Relaxed structures: amorphous Ta34Ge30Ti26Zr10 oxide

A learned potential made each cell by melting and quenching, and DFT then relaxed it at 0 K.

A cell of the glass, with its volume free (Ge10O67Ta10Ti8Zr3), relaxed in r2SCAN+rVV10:
98
Lattice="11.1311 0 0 0 11.1311 0 0 0 11.1311" pbc="T T T"
O 10.041 4.998 0.166
Ti 4.384 1.522 0.493
Ta 1.174 7.846 0.513
O 4.374 10.665 0.506
O 10.377 8.16 0.595
O 8.925 1.496 0.748
O 7.145 9.931 0.861
O 0.579 0.655 1.001
Ge 0.431 4.592 0.971
Ta 8.488 8.602 0.965
Ge 5.439 9.46 1.091
O 6.119 1.741 1.243
O 1.242 6.103 1.272
O 4.358 5.996 1.385
O 7.784 6.934 1.385
O 7.823 3.996 1.552
O 3.466 1.587 2.015
O 1.468 8.794 2.079
Ta 7.665 2.169 2.161
O 0.65 3.383 2.164
Ge 8.047 5.508 2.391
Ta 0.264 1.544 2.629
O 5.295 8.669 2.641
O 8.972 9.023 2.716
O 9.676 5.598 3.025
Zr 4.802 6.797 3.12
O 7.777 0.464 3.157
O 9.694 2.277 3.228
O 5.078 3.336 3.329
O 6.678 5.759 3.485
O 10.705 11.014 3.535
O 1.653 1.412 3.843
Ti 3.934 2.083 3.751
Ge 1.748 8.543 3.814
Ti 8.988 10.444 3.81
O 3.039 7.41 3.896
O 7.516 3.058 4.008
O 5.086 0.787 4.491
O 1.429 5.207 4.451
O 0.176 7.939 4.453
O 2.109 10.067 4.531
Ti 6.111 4.18 4.765
O 4.528 5.441 4.765
Zr 10.689 5.678 4.754
Ti 9.204 2.467 5.089
O 3.042 3.096 5.069
Ge 2.936 4.806 5.244
O 8.91 9.561 5.413
Ta 1.101 0.326 5.465
O 10.667 1.457 5.637
O 9.814 4.087 5.6
Ge 6.181 1.332 5.747
O 9.12 6.856 5.706
O 7.928 1.264 5.863
O 5.578 2.95 6.044
O 7.153 4.901 6.112
Ta 10.305 8.532 6.134
O 0.31 9.983 6.416
O 2.338 0.893 6.672
O 0.267 6.734 6.677
O 2.787 5.523 6.85
Ge 8.113 6.042 6.904
O 5.558 0.507 7.229
O 7.101 7.305 7.551
Ta 1.54 6.285 7.994
O 2.017 8.129 8.036
O 9.768 8.57 7.956
Zr 3.623 1.26 8.215
O 0.52 4.653 8.319
O 2.939 3.09 8.432
O 8.95 5.432 8.355
O 3.466 10.445 8.649
Ge 6.354 0.218 8.817
O 4.524 7.788 8.814
O 7.996 0.786 8.913
O 6.476 9.663 9.086
Ta 6.404 7.745 9.235
Ti 3.084 8.867 9.244
Ta 10.171 4.499 9.438
O 0.024 0.714 9.473
O 9.586 2.783 9.466
O 5.262 1.289 9.645
O 2.891 5.584 9.686
O 0.294 7.069 9.734
Ti 10.015 8.404 9.693
O 5.945 5.971 9.93
Ge 2.726 3.816 9.982
O 8.315 7.804 10.109
Ta 9.381 0.888 10.161
O 2.691 1.181 10.268
O 1.316 9.579 10.385
O 9.429 10.093 10.547
Ge 1.295 0.208 10.58
O 1.04 3.753 10.638
Ti 4.389 6.414 10.768
O 2.971 7.832 10.94
O 3.958 3.33 11.101
O 5.54 8.053 11.129

A cell of the glass, with its volume free (Ge9O70Ta12Ti8Zr3), relaxed in r2SCAN+rVV10:
102
Lattice="11.2289 0 0 0 11.2289 0 0 0 11.2289" pbc="T T T"
O 7.919 10.571 0.138
O 3.045 7.743 0.202
O 9.516 2.355 0.336
O 5.924 7.337 0.275
O 3.051 11.163 0.282
O 9.778 8.384 0.675
Ta 1.274 11.223 0.714
Ge 1.377 7.781 0.838
O 2.67 3.934 1.188
O 7.438 5.389 1.197
Ge 9.064 9.838 1.246
Ta 4.48 7.749 1.381
O 1.086 9.417 1.354
Zr 6.336 10.927 1.64
O 10.217 11.175 1.581
O 5 9.496 1.67
Ge 9.466 1.581 1.888
O 1.17 6.672 2.155
O 4.664 6.022 2.309
O 1.248 0.895 2.421
O 7.78 9.5 2.401
O 7.87 1.193 2.484
O 5.441 3.76 2.705
Ta 3.556 4.058 2.79
Ta 6.551 5.375 2.778
O 10.215 2.737 2.973
O 3.156 8.209 2.95
O 5.615 0.595 3.27
O 6.843 7.095 3.497
O 3.061 2.497 3.665
Ge 2.097 6.924 3.713
O 2.597 5.241 3.926
O 10.352 5.334 3.944
Ge 2.037 1.089 3.987
O 7.775 4.504 4.148
O 2.996 10.86 4.067
O 9.307 8.094 4.223
Ti 9.562 3.766 4.302
O 5.552 9.234 4.346
Ta 6.972 0.991 4.485
Ta 7.501 8.722 4.467
Ti 3.816 9.315 4.505
O 7.917 10.579 4.71
Ge 10.4 6.883 4.792
O 0.801 7.486 4.784
O 8.746 1.964 5.049
O 6.171 2.695 5.017
O 3.327 7.459 5.161
O 5.243 5.313 5.303
O 1.085 1.377 5.441
Ti 6.593 4.207 5.809
O 6.1 0.456 6.13
O 10.31 3.592 6.126
Ge 4.132 6.344 6.235
O 7.256 8.32 6.278
O 9.848 6.446 6.397
O 3.591 9.729 6.379
O 3.619 1.782 6.537
Ta 9.624 1.578 6.763
O 9.854 10.997 6.883
O 7.958 4.656 7.02
Ge 5.231 1.613 7.102
O 2.905 5.46 7.1
Zr 1.86 1.417 7.408
Ti 9.984 4.941 7.382
O 5.092 7.2 7.374
O 5.893 3.285 7.46
O 1.132 10.522 7.623
O 8.082 1.776 7.766
Ta 6.329 8.594 8.007
O 11.067 1.817 8.094
Ta 2.978 9.61 8.073
O 0.284 5.48 8.197
O 7.274 10.194 8.32
O 2.158 7.934 8.352
Ti 1.947 6.108 8.5
O 5.463 0.989 8.728
O 2.117 2.957 8.677
Ta 10.702 10.446 8.692
O 2.988 0.238 8.81
Ta 7.432 3.599 8.767
O 9.373 3.801 8.937
O 10.021 8.693 8.945
O 4.693 9.36 8.872
O 7.178 7.637 9.283
Zr 7.406 0.428 9.643
O 9.529 0.432 9.569
O 6.594 5.026 9.667
O 2.715 5.29 9.949
O 7.272 2.424 10.148
Ti 10.588 2.552 10.126
Ti 4.177 0.807 10.209
O 0.545 10.413 10.236
O 9.09 6.264 10.301
Ge 10.141 7.622 10.342
Ta 2.189 3.561 10.469
O 0.294 4.007 10.534
O 3.828 2.46 10.626
O 0.588 7.193 10.593
Ti 7.263 6.331 10.68
O 0.913 1.667 10.886
O 5.752 0.376 11.084

A cell of the glass, with its volume free (Ge9O67Ta10Ti9Zr3), relaxed in r2SCAN+rVV10:
98
Lattice="10.9832 0 0 0 10.9832 0 0 0 10.9832" pbc="T T T"
O 1.712 1.92 0.324
Ge 7.67 1.022 0.475
Ti 4.95 10.224 0.617
O 2.999 4.432 0.717
O 3.11 7.644 0.749
O 8.852 5.166 1.011
O 0.247 4.192 1.279
Ge 7.615 6.423 1.291
O 0.406 6.987 1.277
O 8.681 10.871 1.315
Ge 5.464 2.826 1.369
Ge 1.769 3.334 1.4
O 7.176 2.37 1.533
O 4.391 1.511 1.659
Zr 3.997 6.135 1.704
O 8.614 7.819 1.671
O 6.536 9.444 1.877
O 5.122 4.271 2.299
O 6.255 6.407 2.428
O 4.058 10.199 2.356
Ti 9.483 4.212 2.544
Ta 8.392 9.43 2.609
O 10.195 2.521 2.947
O 2.266 2.621 2.915
O 2.312 5.969 2.898
Ti 3.113 0.97 3.029
Ta 0.493 6.948 3.079
O 1.544 10.931 3.174
O 7.882 4.514 3.406
O 10.272 5.542 3.421
O 4.227 7.566 3.365
O 10.289 8.526 3.415
Zr 5.391 9.299 3.558
O 9.617 10.754 3.745
O 6.383 0.318 3.812
Ti 6.177 4.768 3.913
O 1.718 8.352 3.949
O 7.482 8.955 4.219
Ge 9.918 1.477 4.288
Ta 0.47 9.908 4.301
O 5.973 3.09 4.443
Ti 2.977 6.849 4.526
O 3.754 0.929 4.695
O 4.268 5.366 4.822
Ta 6.82 1.482 5.133
O 8.561 2.251 5.056
O 1.07 6.225 5.081
O 0.166 0.814 5.356
O 5.314 9.104 5.566
O 9.264 5.537 5.834
O 6.479 5.429 5.924
O 0.657 9.586 6.148
O 7.688 0.063 6.239
O 3.548 7.378 6.201
Ti 7.122 9.381 6.238
Ge 10.94 5.78 6.341
O 2.422 2.472 6.528
O 5.61 1.624 6.608
Ta 3.808 1.175 6.671
O 8.517 8.397 6.711
Ta 4.57 5.64 6.762
Ge 7.931 5.376 6.945
O 3.362 10.361 6.906
O 0.244 4.165 7.058
O 2.692 5.28 7.16
Ti 4.268 8.812 7.285
Ti 0.107 10.957 7.334
Ge 1.888 3.79 7.539
O 10.817 7.014 7.551
O 10.13 1.58 7.707
O 7.988 3.752 7.672
O 5.319 6.963 7.905
O 5.974 9.3 7.893
O 4.828 4.289 8.082
O 7.931 6.51 8.273
Ta 9.458 8.064 8.425
O 10.239 9.809 8.394
O 1.387 0.422 8.585
O 3.973 1.473 8.606
Ta 9.225 2.807 8.734
O 3.19 8.376 8.772
O 2.348 3.345 9.202
Ta 6.428 7.786 9.384
O 7.934 8.831 9.467
O 10.28 4.022 9.585
Ta 2.571 1.123 9.81
Ti 4.037 4.235 9.783
O 1.568 6.163 9.781
Ge 2.922 7.231 10.036
O 8.469 1.782 10.096
O 9.837 7.188 10.053
O 4.299 6.011 10.211
O 5.251 3.269 10.648
O 5.31 8.734 10.565
Zr 10.874 5.684 10.733
O 6.848 6.504 10.723
O 3.391 10.693 10.671
O 6.186 0.341 10.866

A cell of the glass, with its volume free (Ge10O67Ta10Ti8Zr3), relaxed in r2SCAN+rVV10:
98
Lattice="10.9132 0 0 0 10.9132 0 0 0 10.9132" pbc="T T T"
Ta 5.25 7.914 0.063
O 10.881 3.391 0.19
O 6.494 9.781 0.197
O 4.523 1.152 0.302
Ti 2.203 9.963 0.258
O 4.675 6.077 0.411
O 1.563 0.817 0.488
O 7.686 3.502 0.527
O 8.782 8.427 0.68
O 1.272 8.567 0.824
O 3.948 9.368 0.809
Ta 8.372 10.323 0.758
Ge 0.407 1.972 1.057
Ti 4.074 4.521 1.142
O 10.413 6.096 1.149
Ge 5.634 0.176 1.167
O 7.265 0.885 1.306
O 9.897 0.994 1.551
O 7.513 6.006 1.554
Ge 8.952 6.948 1.578
O 5.39 3.622 1.832
Zr 1.492 6.8 1.842
O 5.853 7.962 1.911
Ti 7.061 4.434 2.241
O 2.786 4.78 2.423
O 3.234 7.439 2.459
O 0.92 2.643 2.659
O 8.884 10.02 2.689
O 5.243 10.562 2.775
Ta 4.502 8.76 2.995
O 0.918 0.054 3.192
Ge 10.089 0.392 3.293
O 8.434 3.896 3.295
O 9.19 7.29 3.347
O 0.733 8.063 3.427
O 6.14 5.385 3.662
Ta 1.771 3.758 3.837
O 0.812 5.48 3.765
O 3.062 9.68 3.974
Ge 8.962 8.88 4.169
O 9.468 1.57 4.391
O 3.509 3.001 4.433
O 5.015 7.916 4.598
Ta 1.352 9.683 4.588
Ge 8.353 2.854 4.687
Ti 10.902 6.89 4.746
O 10.193 10.056 4.717
O 6.658 2.345 4.807
O 7.445 9.268 4.891
Ta 5.766 6.297 5.235
O 1.012 3.399 5.522
Ta 4.929 2.494 5.558
O 9.57 7.895 5.716
O 1.112 8.022 5.79
O 4.785 0.625 5.893
O 5.494 4.437 6.005
O 7.284 6.819 6.021
O 1.578 10.897 6.079
O 8.925 3.505 6.182
O 10.818 5.825 6.455
Ti 7.723 8.738 6.634
O 4.58 6.548 6.912
Zr 10.677 3.89 7.083
O 3.42 9.314 7.081
O 6.048 9.007 7.201
Ge 4.882 10.309 7.167
O 8.333 10.402 7.267
O 4.476 2.855 7.396
Ta 0.037 7.595 7.595
Ge 3.532 7.683 7.829
Ta 1.307 0.124 7.93
Ti 5.168 4.644 7.879
O 0.049 9.444 7.93
O 10.696 1.323 7.962
O 1.879 7.189 8.039
O 8.783 7.721 8.034
Ti 9.029 0.595 8.446
O 2.49 1.492 8.447
O 6.985 5.25 8.355
O 5.128 0.294 8.62
O 1.026 4.245 8.746
O 3.691 5.248 8.701
O 9.509 3.982 8.835
O 7.894 1.934 8.889
Ge 7.906 6.639 9.054
O 10.675 6.575 9.183
Zr 4.246 1.885 9.39
O 5.716 3.474 9.394
O 4.126 8.004 9.432
O 2.066 9.991 9.403
Ta 7.69 3.687 9.644
Ge 2.384 4.719 9.686
O 6.71 7.543 9.877
O 9.26 10.717 10.076
Ti 10.545 5.079 10.236
O 8.597 5.598 10.282
O 3.223 3.482 10.658
O 1.653 5.719 10.902

A cell of the glass, with its volume free (Ge9O70Ta12Ti8Zr3), relaxed in r2SCAN+rVV10:
102
Lattice="11.5212 0 0 0 11.5212 0 0 0 11.5212" pbc="T T T"
O 5.035 10.724 0.126
O 9.342 3.492 0.18
O 6.242 8.203 0.235
Ti 6.714 9.921 0.187
O 11.165 9.802 0.321
O 8.617 9.957 0.532
O 5.724 3.406 0.707
Ta 7.62 3.934 0.79
O 11.258 5.244 0.76
O 2.384 5.314 0.837
O 9.677 7.257 0.766
Ge 4.63 7.662 0.78
Ti 10.281 11.417 0.998
O 2.915 0.125 1.098
Ge 4.538 2.219 1.301
O 7.611 5.611 1.508
O 3.778 8.921 1.645
O 8.752 0.61 1.81
O 4.858 6.291 1.845
Ta 4.23 10.756 2.129
O 11.458 0.525 2.188
O 5.296 0.915 2.161
O 3.322 3.021 2.162
Ta 10.889 6.595 2.19
O 6.166 9.948 2.449
O 7.793 3.1 2.537
Zr 2.156 4.584 2.718
O 1.034 6.308 2.897
O 10.635 8.358 2.955
Ge 8.522 1.648 3.181
O 0.738 3.266 3.184
O 9.755 5.583 3.26
Ti 7.948 5.897 3.345
O 7.711 7.662 3.374
Ti 0.188 1.652 3.621
Ge 4.778 6.195 3.616
Ge 6.407 8.776 3.73
O 3.574 10.907 3.879
O 6.233 5.228 3.993
O 9.969 1.926 4.118
O 3.404 5.316 4.109
O 4.987 7.858 4.156
O 7.507 0.905 4.431
O 1.116 8.861 4.629
Ti 10.776 9.006 4.632
O 9.471 10.444 4.589
O 1.276 0.796 4.812
Ge 2.8 0.12 5.297
O 8.204 5.442 5.316
O 6.845 9.558 5.256
O 9.921 7.735 5.614
Ta 8 11.015 5.56
O 6.167 3.064 5.65
O 3.88 1.341 5.924
Ge 6.657 4.716 5.913
O 1.208 6.785 6.301
O 5.37 5.853 6.37
Ta 1.767 8.653 6.397
O 11.436 9.868 6.427
O 3.527 7.887 6.531
O 2.686 10.401 6.498
Ti 9.262 6.395 6.623
Ti 5.423 1.795 6.702
O 6.431 0.172 6.89
O 1.541 3.939 7.012
O 8.943 10.932 7.248
O 10.585 5.475 7.383
O 7.522 4.39 7.534
Ge 10.693 10.971 7.509
O 11.106 1.173 7.644
Ta 1.007 5.468 7.638
Ta 4.514 6.823 7.764
O 8.071 6.934 7.869
O 5.223 2.49 8.332
O 5.435 8.366 8.329
O 1.234 8.551 8.306
Zr 5.908 10.281 8.375
O 2.828 6.219 8.494
Ti 7.489 5.484 8.921
O 5.583 5.612 9.021
O 4.373 11.199 9.098
O 11.348 10.783 9.158
Ta 0.096 1.313 9.512
O 11.089 3.096 9.656
O 0.696 5.366 9.687
O 10.274 8.456 9.814
O 1.912 1.196 9.897
O 9.175 5.58 9.904
O 7.023 10.3 9.946
Zr 5.119 3.573 10.005
Ta 0.665 9.019 10.014
O 3.372 4.329 10.159
O 7.102 4.16 10.397
O 2.17 10.125 10.511
Ta 3.338 0.062 10.668
Ta 10.545 4.646 10.658
Ta 2.401 5.925 10.651
O 3.895 7.146 10.813
O 10.584 0.882 11.044
O 1.228 7.539 10.987
O 4.264 1.827 11.068
Ge 9.744 8.739 11.454

A cell of the glass, with its volume free (Ge9O67Ta10Ti8Zr4), relaxed in r2SCAN+rVV10:
98
Lattice="10.9213 0 0 0 10.9213 0 0 0 10.9213" pbc="T T T"
Ta 1.572 0.371 0.086
O 2.75 2.075 0.108
Ge 1.215 5.059 0.218
O 5.529 5.535 0.164
Ge 5.609 3.819 0.44
O 6.316 9.688 0.429
Ge 6.842 6.621 0.508
O 10.499 0.17 0.561
Ti 6.742 0.89 0.918
O 8.095 5.493 0.94
Ta 2.281 8.185 0.912
O 6.882 2.725 0.955
O 3.025 10.011 1.104
O 4.389 3.577 1.668
O 1.718 4.253 1.652
O 1.213 1.388 1.81
O 9.512 2.854 1.782
O 3.536 7.23 1.945
O 6.287 7.505 1.926
Ti 9.303 4.731 2.017
O 10.615 6.005 1.996
O 8.946 8.387 1.95
Ta 2.791 2.703 2.112
O 8.43 0.204 2.176
Ta 10.053 1.178 2.194
O 0.899 8.504 2.243
O 6.097 0.251 2.648
Ge 10.349 7.63 2.624
Zr 7.234 9.308 2.612
O 3.724 1.14 2.8
Ge 4.696 7.346 3.288
O 5.053 9.088 3.435
O 8.693 5.07 3.669
O 10.624 1.299 3.944
Ta 4.578 0.008 4.018
O 2.794 3.179 4
O 0.094 4.024 4.226
O 10.236 7.173 4.335
O 5.907 6.598 4.362
O 3.48 6.669 4.521
O 7.813 8.954 4.472
O 2.965 10.349 4.725
Ta 10.029 5.438 5.055
Ge 0.259 2.454 5.205
O 5.126 4.147 5.318
O 1.477 8.384 5.31
O 4.517 1.524 5.537
O 6.021 10.523 5.515
Ta 3.538 3.223 5.724
Ti 5.007 5.925 5.795
O 8.954 0.121 5.939
O 0.925 0.925 6.045
O 9.644 2.918 5.975
Ti 2.279 6.974 5.986
Ti 7.771 9.682 6.099
O 1.551 3.269 6.165
O 0.767 5.859 6.197
Ta 1.594 10.122 6.174
O 7.05 2.218 6.525
O 3.277 5.152 6.543
O 8.812 5.783 6.51
Ge 5.921 0.897 6.762
Ge 8.707 1.684 6.777
O 4.18 7.555 6.8
O 6.144 5.965 7.308
O 0.263 9.401 7.365
O 2.95 9.913 7.444
O 7.857 8.324 7.49
O 7.13 10.724 7.711
O 3.194 2.885 7.825
Zr 1.695 4.536 7.804
Ta 7.78 6.424 7.959
O 4.918 0.993 8.142
O 1.978 7.349 8.055
O 10.732 4.114 8.182
Ti 3.665 8.44 8.261
O 9.236 1.634 8.424
O 9.873 6.677 8.952
Zr 0.262 8.26 8.962
O 5.24 9.346 8.99
O 8.039 4.831 9.086
Ge 9.756 4.905 9.345
O 9.463 9.595 9.308
Ta 3.89 1.942 9.356
Zr 7.311 9.562 9.394
O 0.682 0.978 9.47
O 3.14 0.067 9.721
Ti 9.766 0.442 9.675
O 5.07 3.321 9.781
O 2.15 4.579 9.751
O 7.271 7.432 9.893
O 3.549 8.233 10.263
O 7.96 0.433 10.414
O 1.14 9.334 10.457
Ti 4.507 9.967 10.66
O 5.163 0.905 10.854
O 10.448 4.485 10.897
O 1.228 6.822 10.894
